Relaxed structures: Mg5Al9

In Mg5Al9, one Al atom in 36 (site 1 of 3) was replaced by Si, Zn or Pb. All runs used one cell of 56 atoms, in which the atoms and the lattice relaxed.

Mg5Al9 (R-3m), relaxed in SG4 (VASP):
{"group": "R-3m", "cell": {"a": 5.351, "c": 32.256}, "sites": [["Al", "3b", 0, 0, 0.5], ["Al", "6c", 0, 0, 0.3619], ["Al", "18h", 0.0061, 0.5031, 0.7643], ["Mg", "3a", 0, 0, 0], ["Mg", "6c", 0, 0, 0.1824], ["Mg", "6c", 0, 0, 0.2776]]}

Mg5Al9 (R-3m), relaxed in HSE06 (our DFT code):
{"group": "R-3m", "cell": {"a": 5.4, "c": 32.143}, "sites": [["Al", "3b", 0, 0, 0.5], ["Al", "6c", 0, 0, 0.3625], ["Al", "18h", 0.0073, 0.5036, 0.7643], ["Mg", "3a", 0, 0, 0], ["Mg", "6c", 0, 0, 0.1825], ["Mg", "6c", 0, 0, 0.2778]]}

Mg5Al9 (R-3m), relaxed in HSE12s (our DFT code):
{"group": "R-3m", "cell": {"a": 5.394, "c": 32.191}, "sites": [["Al", "3b", 0, 0, 0.5], ["Al", "6c", 0, 0, 0.3626], ["Al", "18h", 0.0071, 0.5035, 0.7643], ["Mg", "3a", 0, 0, 0], ["Mg", "6c", 0, 0, 0.1826], ["Mg", "6c", 0, 0, 0.2778]]}

Si substituting for Al (site 1 of 3) in Mg5Al9 (R-3m), 1 in 36, relaxed in r2SCAN (our DFT code):
{"group": "R-3m", "cell": {"a": 10.705, "c": 32.084}, "sites": [["Al", "6c", 0, 0, 0.3634], ["Al", "9d", 0, 0.5, 0.5], ["Al", "18h", 0.0009, 0.5005, 0.6375], ["Al", "18h", 0.0817, 0.1634, 0.9023], ["Al", "18h", 0.0846, 0.1691, 0.4324], ["Al", "36i", 0.0036, 0.2521, 0.2354], ["Mg", "3a", 0, 0, 0], ["Mg", "6c", 0, 0, 0.1828], ["Mg", "6c", 0, 0, 0.2781], ["Mg", "9e", 0, 0.5, 0], ["Mg", "18h", 0.0008, 0.5004, 0.8174], ["Mg", "18h", 0.0019, 0.5009, 0.2775], ["Si", "3b", 0, 0, 0.5]]}

Si substituting for Al (site 1 of 3) in Mg5Al9 (R-3m), 1 in 36, relaxed in PBEsol (our DFT code):
{"group": "R-3m", "cell": {"a": 10.717, "c": 32.152}, "sites": [["Al", "6c", 0, 0, 0.3631], ["Al", "9d", 0, 0.5, 0.5], ["Al", "18h", 0.0016, 0.5008, 0.6381], ["Al", "18h", 0.0818, 0.1635, 0.9025], ["Al", "18h", 0.0846, 0.1692, 0.4325], ["Al", "36i", 0.0034, 0.2519, 0.2357], ["Mg", "3a", 0, 0, 0], ["Mg", "6c", 0, 0, 0.1827], ["Mg", "6c", 0, 0, 0.2781], ["Mg", "9e", 0, 0.5, 0], ["Mg", "18h", 0.0005, 0.5003, 0.8176], ["Mg", "18h", 0.0019, 0.501, 0.2773], ["Si", "3b", 0, 0, 0.5]]}

Si substituting for Al (site 1 of 3) in Mg5Al9 (R-3m), 1 in 36, relaxed in SG4 (VASP):
{"group": "R-3m", "cell": {"a": 10.699, "c": 32.142}, "sites": [["Al", "6c", 0, 0, 0.3631], ["Al", "9d", 0, 0.5, 0.5], ["Al", "18h", 0.0019, 0.501, 0.6382], ["Al", "18h", 0.0818, 0.1636, 0.9025], ["Al", "18h", 0.0846, 0.1692, 0.4326], ["Al", "36i", 0.0034, 0.2518, 0.2358], ["Mg", "3a", 0, 0, 0], ["Mg", "6c", 0, 0, 0.1827], ["Mg", "6c", 0, 0, 0.2781], ["Mg", "9e", 0, 0.5, 0], ["Mg", "18h", 0.0002, 0.5001, 0.8177], ["Mg", "18h", 0.002, 0.501, 0.2772], ["Si", "3b", 0, 0, 0.5]]}

Si substituting for Al (site 1 of 3) in Mg5Al9 (R-3m), 1 in 36, relaxed in HSE06 (our DFT code):
{"group": "R-3m", "cell": {"a": 10.789, "c": 32.083}, "sites": [["Al", "6c", 0, 0, 0.1366], ["Al", "9e", 0, 0.5, 0], ["Al", "18h", 0.001, 0.5005, 0.1375], ["Al", "18h", 0.0815, 0.1631, 0.4025], ["Al", "18h", 0.0847, 0.1695, 0.9323], ["Al", "36i", 0.0039, 0.2522, 0.7356], ["Mg", "3b", 0, 0, 0.5], ["Mg", "6c", 0, 0, 0.2219], ["Mg", "6c", 0, 0, 0.3173], ["Mg", "9d", 0, 0.5, 0.5], ["Mg", "18h", 0.0006, 0.5003, 0.3175], ["Mg", "18h", 0.0019, 0.5009, 0.7775], ["Si", "3a", 0, 0, 0]]}

Zn substituting for Al (site 1 of 3) in Mg5Al9 (R-3m), 1 in 36, relaxed in r2SCAN (our DFT code):
{"group": "R-3m", "cell": {"a": 10.708, "c": 32.091}, "sites": [["Al", "6c", 0, 0, 0.3637], ["Al", "9d", 0, 0.5, 0.5], ["Al", "18h", 0.0008, 0.5004, 0.6375], ["Al", "18h", 0.0816, 0.1632, 0.9023], ["Al", "18h", 0.0845, 0.169, 0.4327], ["Al", "36i", 0.0034, 0.2519, 0.2356], ["Mg", "3a", 0, 0, 0], ["Mg", "6c", 0, 0, 0.1829], ["Mg", "6c", 0, 0, 0.2785], ["Mg", "9e", 0, 0.5, 0], ["Mg", "18h", 0.001, 0.5005, 0.8174], ["Mg", "18h", 0.0017, 0.5008, 0.2776], ["Zn", "3b", 0, 0, 0.5]]}

Zn substituting for Al (site 1 of 3) in Mg5Al9 (R-3m), 1 in 36, relaxed in PBEsol (our DFT code):
{"group": "R-3m", "cell": {"a": 10.715, "c": 32.168}, "sites": [["Al", "6c", 0, 0, 0.1366], ["Al", "9e", 0, 0.5, 0], ["Al", "18h", 0.0015, 0.5007, 0.1381], ["Al", "18h", 0.0817, 0.1634, 0.4024], ["Al", "18h", 0.0845, 0.169, 0.9327], ["Al", "36i", 0.0033, 0.2517, 0.7359], ["Mg", "3b", 0, 0, 0.5], ["Mg", "6c", 0, 0, 0.2215], ["Mg", "6c", 0, 0, 0.3172], ["Mg", "9d", 0, 0.5, 0.5], ["Mg", "18h", 0.0008, 0.5004, 0.3176], ["Mg", "18h", 0.0019, 0.501, 0.7773], ["Zn", "3a", 0, 0, 0]]}

Zn substituting for Al (site 1 of 3) in Mg5Al9 (R-3m), 1 in 36, relaxed in SG4 (VASP):
{"group": "R-3m", "cell": {"a": 10.698, "c": 32.164}, "sites": [["Al", "6c", 0, 0, 0.3633], ["Al", "9d", 0, 0.5, 0.5], ["Al", "18h", 0.0016, 0.5008, 0.6382], ["Al", "18h", 0.0817, 0.1634, 0.9024], ["Al", "18h", 0.0845, 0.169, 0.4326], ["Al", "36i", 0.0032, 0.2516, 0.2359], ["Mg", "3a", 0, 0, 0], ["Mg", "6c", 0, 0, 0.1828], ["Mg", "6c", 0, 0, 0.2785], ["Mg", "9e", 0, 0.5, 0], ["Mg", "18h", 0.0007, 0.5003, 0.8177], ["Mg", "18h", 0.0018, 0.5009, 0.2773], ["Zn", "3b", 0, 0, 0.5]]}

Zn substituting for Al (site 1 of 3) in Mg5Al9 (R-3m), 1 in 36, relaxed in HSE06 (our DFT code):
{"group": "R-3m", "cell": {"a": 10.785, "c": 32.146}, "sites": [["Al", "6c", 0, 0, 0.3632], ["Al", "9d", 0, 0.5, 0.5], ["Al", "18h", 0.0003, 0.5001, 0.6375], ["Al", "18h", 0.0815, 0.1629, 0.9025], ["Al", "18h", 0.0846, 0.1693, 0.432], ["Al", "36i", 0.0037, 0.2521, 0.2357], ["Mg", "3a", 0, 0, 0], ["Mg", "6c", 0, 0, 0.1827], ["Mg", "6c", 0, 0, 0.2783], ["Mg", "9e", 0, 0.5, 0], ["Mg", "18h", 0.0006, 0.5003, 0.8174], ["Mg", "18h", 0.0013, 0.5007, 0.2777], ["Zn", "3b", 0, 0, 0.5]]}

Pb substituting for Al (site 1 of 3) in Mg5Al9 (R-3m), 1 in 36, relaxed in r2SCAN (our DFT code):
{"group": "R-3m", "cell": {"a": 10.682, "c": 32.804}, "sites": [["Al", "6c", 0, 0, 0.1463], ["Al", "9e", 0, 0.5, 0], ["Al", "18h", 0.0125, 0.5062, 0.8646], ["Al", "18h", 0.0821, 0.1642, 0.4029], ["Al", "18h", 0.0849, 0.1697, 0.9206], ["Al", "36i", 0.0046, 0.255, 0.7334], ["Mg", "3b", 0, 0, 0.5], ["Mg", "6c", 0, 0, 0.2281], ["Mg", "6c", 0, 0, 0.3197], ["Mg", "9d", 0, 0.5, 0.5], ["Mg", "18h", 0.0047, 0.5024, 0.3152], ["Mg", "18h", 0.0084, 0.5042, 0.2194], ["Pb", "3a", 0, 0, 0]]}

Pb substituting for Al (site 1 of 3) in Mg5Al9 (R-3m), 1 in 36, relaxed in PBEsol (our DFT code):
{"group": "R-3m", "cell": {"a": 10.704, "c": 32.803}, "sites": [["Al", "6c", 0, 0, 0.3529], ["Al", "9d", 0, 0.5, 0.5], ["Al", "18h", 0.0137, 0.5068, 0.3642], ["Al", "18h", 0.0821, 0.1643, 0.9033], ["Al", "18h", 0.0847, 0.1694, 0.4202], ["Al", "36i", 0.0047, 0.2553, 0.2334], ["Mg", "3a", 0, 0, 0], ["Mg", "6c", 0, 0, 0.1798], ["Mg", "6c", 0, 0, 0.2713], ["Mg", "9e", 0, 0.5, 0], ["Mg", "18h", 0.004, 0.502, 0.8154], ["Mg", "18h", 0.0089, 0.5045, 0.7195], ["Pb", "3b", 0, 0, 0.5]]}

Pb substituting for Al (site 1 of 3) in Mg5Al9 (R-3m), 1 in 36, relaxed in SG4 (VASP):
{"group": "R-3m", "cell": {"a": 10.691, "c": 32.76}, "sites": [["Al", "6c", 0, 0, 0.147], ["Al", "9e", 0, 0.5, 0], ["Al", "18h", 0.0136, 0.5068, 0.864], ["Al", "18h", 0.0821, 0.1643, 0.4033], ["Al", "18h", 0.0847, 0.1695, 0.9205], ["Al", "36i", 0.0046, 0.2552, 0.7334], ["Mg", "3b", 0, 0, 0.5], ["Mg", "6c", 0, 0, 0.2286], ["Mg", "6c", 0, 0, 0.3201], ["Mg", "9d", 0, 0.5, 0.5], ["Mg", "18h", 0.0039, 0.502, 0.3155], ["Mg", "18h", 0.0088, 0.5044, 0.2196], ["Pb", "3a", 0, 0, 0]]}

Pb substituting for Al (site 1 of 3) in Mg5Al9 (R-3m), 1 in 36, relaxed in HSE06 (our DFT code):
{"group": "R-3m", "cell": {"a": 10.749, "c": 32.901}, "sites": [["Al", "6c", 0, 0, 0.1474], ["Al", "9e", 0, 0.5, 0], ["Al", "18h", 0.0143, 0.5071, 0.8649], ["Al", "18h", 0.0821, 0.1641, 0.4033], ["Al", "18h", 0.0845, 0.169, 0.9197], ["Al", "36i", 0.0053, 0.256, 0.7333], ["Mg", "3b", 0, 0, 0.5], ["Mg", "6c", 0, 0, 0.229], ["Mg", "6c", 0, 0, 0.3204], ["Mg", "9d", 0, 0.5, 0.5], ["Mg", "18h", 0.0033, 0.5017, 0.3151], ["Mg", "18h", 0.0089, 0.5045, 0.219], ["Pb", "3a", 0, 0, 0]]}

Pb substituting for Al (site 1 of 3) in Mg5Al9 (R-3m), 1 in 36, relaxed in HSE12s (our DFT code):
{"group": "R-3m", "cell": {"a": 10.743, "c": 32.916}, "sites": [["Al", "6c", 0, 0, 0.353], ["Al", "9d", 0, 0.5, 0.5], ["Al", "18h", 0.0133, 0.5067, 0.3648], ["Al", "18h", 0.0821, 0.1641, 0.9031], ["Al", "18h", 0.0846, 0.1693, 0.42], ["Al", "36i", 0.005, 0.2556, 0.2333], ["Mg", "3a", 0, 0, 0], ["Mg", "6c", 0, 0, 0.1799], ["Mg", "6c", 0, 0, 0.2714], ["Mg", "9e", 0, 0.5, 0], ["Mg", "18h", 0.0037, 0.5018, 0.8151], ["Mg", "18h", 0.0087, 0.5043, 0.7191], ["Pb", "3b", 0, 0, 0.5]]}
